Relaxed crystal structures

Cd2ZnAs6 (F222), relaxed in r2SCAN+rVV10:
{"group": "F222", "cell": {"a": 10.935, "b": 11.288, "c": 13.77}, "sites": [["Cd", "4a", 0, 0, 0], ["Zn", "8g", 0, 0, 0.332], ["Cd", "4d", 0.25, 0.25, 0.75], ["Cd", "8h", 0.25, 0.25, 0.0815], ["As", "16k", 0.1497, 0.094, 0.2117], ["As", "16k", 0.1461, 0.093, 0.5459], ["As", "16k", 0.1553, 0.0949, 0.8745]]}

CdZnAs4 (P41), relaxed in r2SCAN+rVV10:
{"group": "P4_1", "cell": {"a": 5.482, "c": 19.901}, "sites": [["Zn", "4a", 0.1644, 0.1324, 0.0503], ["Cd", "4a", 0.6377, 0.6266, 0.9507], ["As", "4a", 0.021, 0.4696, 0.1226], ["As", "4a", 0.987, 0.4785, 0.869], ["As", "4a", 0.8501, 0.8076, 0.0563], ["As", "4a", 0.296, 0.2928, 0.9412]]}

AgZnAuSiTe4 (I-4), relaxed in r2SCAN+rVV10:
{"group": "I-4", "cell": {"a": 6.257, "c": 11.864}, "sites": [["Ag", "2a", 0, 0, 0], ["Au", "2c", 0, 0.5, 0.25], ["Zn", "2d", 0, 0.5, 0.75], ["Si", "2b", 0, 0, 0.5], ["Te", "8g", 0.2717, 0.2604, 0.124]]}

Ag2ZnGeTe4 (Pc), relaxed in r2SCAN+rVV10:
{"group": "Pn", "cell": {"a": 8.834, "b": 7.507, "c": 7.234, "beta": 90.03}, "sites": [["Ag", "2a", 0.25, 0.3339, 0], ["Zn", "2a", 0.7422, 0.3184, -0.009], ["Ag", "2a", -0.0029, 0.8462, -0.0114], ["Ge", "2a", 0.4981, 0.8245, -0.0112], ["Te", "2a", 0.2399, 0.3447, 0.3789], ["Te", "2a", 0.7555, 0.3243, 0.3566], ["Te", "2a", 0.0011, 0.8476, 0.3717], ["Te", "2a", 0.4915, 0.8116, 0.3497]]}

Ag2ZnGeTe4 (Pc), relaxed in r2SCAN+rVV10:
{"group": "Pc", "cell": {"a": 8.897, "b": 7.486, "c": 14.397, "beta": 90.05}, "sites": [["Ag", "2a", 0.25, 0.6488, 0], ["Zn", "2a", 0.7483, 0.6425, -0.002], ["Ag", "2a", 0.0024, 0.1591, -0.0059], ["Ge", "2a", 0.5009, 0.1483, -0.0034], ["Ag", "2a", 0.7554, -0.013, 0.2507], ["Zn", "2a", 0.2488, -0.0075, 0.2476], ["Ag", "2a", 0.5003, 0.4825, 0.2472], ["Ge", "2a", 0.0013, 0.4885, 0.2468], ["Te", "2a", 0.2403, 0.6587, 0.1905], ["Te", "2a", 0.7618, 0.6433, 0.1815], ["Te", "2a", 0.0085, 0.1605, 0.1874], ["Te", "2a", 0.4949, 0.1355, 0.179], ["Te", "2a", 0.7412, 0.0212, 0.4402], ["Te", "2a", 0.2612, 1.0084, 0.4302], ["Te", "2a", 0.5063, 0.5206, 0.4395], ["Te", "2a", 0.993, 0.4959, 0.4274]]}

Ag2ZnGeTe4 (I-42m), relaxed in r2SCAN+rVV10:
{"group": "I-42m", "cell": {"a": 6.111, "c": 12.881}, "sites": [["Zn", "2a", 0, 0, 0], ["Ge", "2b", 0, 0, 0.5], ["Ag", "4d", 0, 0.5, 0.25], ["Te", "8i", 0.2533, 0.2533, 0.1191]]}
